Relaxed surfaces of CuGaBeSe3 (P21)

Miller indices refer to the conventional cell with roughly a = 6.6 Å, b = 6.3 Å, c = 6.6 Å, beta = 120.0°. A slab's termination, or an adsorbate's site, needn't be the most stable one. Unless it was free, the lattice is the bulk crystal's, which may come from another functional.

A (100) slab (4 Be, 4 Cu, 4 Ga and 12 Se atoms), relaxed in r2SCAN+rVV10:
24
Lattice="6.3163 0 0 0 6.6019 0 0 0 23.9244" pbc="T T F"
Se 0.95 1.267 6.977
Se 3.879 5.591 7.073
Be 2.926 0.818 7.64
Cu 6.117 5.929 7.664
Ga 0.123 2.076 9.046
Se 3.972 2.165 8.996
Ga 3.232 4.486 9.067
Se 0.781 4.445 9.217
Cu 3.146 1.067 10.978
Se 0.771 0.98 11.057
Be 0.044 5.499 11.066
Se 4.098 5.456 11.099
Se 0.94 4.462 12.826
Cu 6.304 2.249 12.947
Se 3.929 2.336 12.868
Be 3.202 4.419 12.859
Se 3.939 5.473 14.708
Se 0.814 1.151 14.928
Ga 3.281 1.24 14.879
Ga 0.074 5.432 14.858
Be 6.085 2.497 16.284
Cu 2.958 3.988 16.26
Se 4.108 2.048 16.947
Se 0.72 4.327 16.851

A (10-1) slab (4 Be, 4 Cu, 4 Ga and 12 Se atoms), relaxed in r2SCAN+rVV10:
24
Lattice="6.3163 0 0 0 6.6098 0 0 0 23.6137" pbc="T T F"
Se 0.747 5.281 6.989
Se 3.901 1.184 7.07
Cu 6.134 0.726 7.611
Ga 2.905 5.783 7.678
Be 3.219 2.21 8.892
Se 0.955 2.322 8.944
Be 0.09 4.416 8.905
Se 4.147 4.223 8.951
Se 3.952 1.143 10.749
Cu 3.134 5.482 10.736
Ga 0.091 1.057 10.798
Se 0.762 5.389 10.789
Ga 3.249 2.226 12.815
Se 3.92 4.503 12.825
Se 0.794 2.14 12.865
Cu 6.292 4.41 12.877
Se 4.113 0.96 14.67
Be 0.061 1.072 14.722
Be 3.248 5.476 14.709
Se 0.989 5.669 14.662
Ga 6.063 4.109 15.935
Cu 2.976 2.556 16.003
Se 0.742 2.099 16.544
Se 3.905 4.611 16.624

A (001) slab (4 Be, 4 Cu, 4 Ga and 12 Se atoms), relaxed in r2SCAN+rVV10:
24
Lattice="6.3163 0 0 0 6.6245 0 0 0 23.8629" pbc="T T F"
Se 1.007 5.413 6.866
Se 3.943 1.043 6.956
Be 2.959 5.905 7.628
Ga 6.087 0.552 7.756
Se 3.907 4.43 8.935
Cu 6.293 4.597 8.882
Cu 3.125 2.071 8.97
Se 0.751 2.2 9.171
Ga 3.274 5.548 10.945
Se 0.811 5.652 10.949
Be 0.079 1.193 11.02
Se 4.114 1.18 11.035
Se 0.956 2.14 12.828
Be 3.237 2.127 12.843
Se 3.969 4.293 12.914
Ga 0.116 4.396 12.918
Se 3.909 1.12 14.692
Cu 6.283 1.249 14.893
Se 0.749 5.515 14.928
Cu 3.135 5.347 14.981
Ga 2.929 2.768 16.107
Be 6.117 4.04 16.235
Se 0.785 2.277 16.907
Se 4.166 4.532 16.997

A (10-2) slab (8 Be, 8 Cu, 8 Ga and 24 Se atoms), relaxed in r2SCAN+rVV10:
48
Lattice="6.3163 0 0 0 11.4701 0 0 0 25.404" pbc="T T F"
Se 0.572 3.752 6.834
Se 0.727 11.307 7.087
Se 0.936 7.692 7.252
Cu 2.691 3.656 7.727
Be 2.968 7.611 7.855
Se 4.175 9.367 8.051
Ga 2.802 11.334 8.075
Ga 0.139 5.598 8.174
Se 3.915 5.696 8.248
Cu 0.133 1.885 8.259
Be 0.128 9.54 8.251
Se 4 1.858 8.473
Cu 3.154 9.622 10.258
Se 0.775 9.52 10.373
Se 0.966 2.028 10.549
Be 3.245 1.981 10.546
Se 0.769 5.595 10.577
Ga 3.216 5.689 10.593
Ga 0.113 0.02 11.523
Se 3.97 0.075 11.537
Se 4.115 3.711 11.62
Be 0.063 3.752 11.647
Cu 6.281 7.613 11.594
Se 3.91 7.708 11.648
Se 0.752 3.711 13.756
Cu 3.123 3.806 13.81
Se 0.957 7.708 13.784
Be 3.222 7.667 13.757
Se 0.812 11.344 13.867
Ga 3.271 11.399 13.881
Ga 0.057 5.73 14.811
Se 3.927 5.824 14.827
Be 0.087 9.438 14.858
Se 4.124 9.391 14.855
Se 3.933 1.899 15.031
Cu 6.312 1.797 15.146
Se 0.842 9.561 16.931
Cu 3.291 9.534 17.145
Be 3.287 1.879 17.153
Se 0.757 5.723 17.156
Ga 3.297 5.821 17.231
Ga 5.961 0.085 17.329
Se 1.016 2.052 17.353
Be 6.126 3.809 17.549
Cu 5.849 7.763 17.677
Se 4.094 3.727 18.152
Se 3.885 0.112 18.317
Se 3.73 7.667 18.57
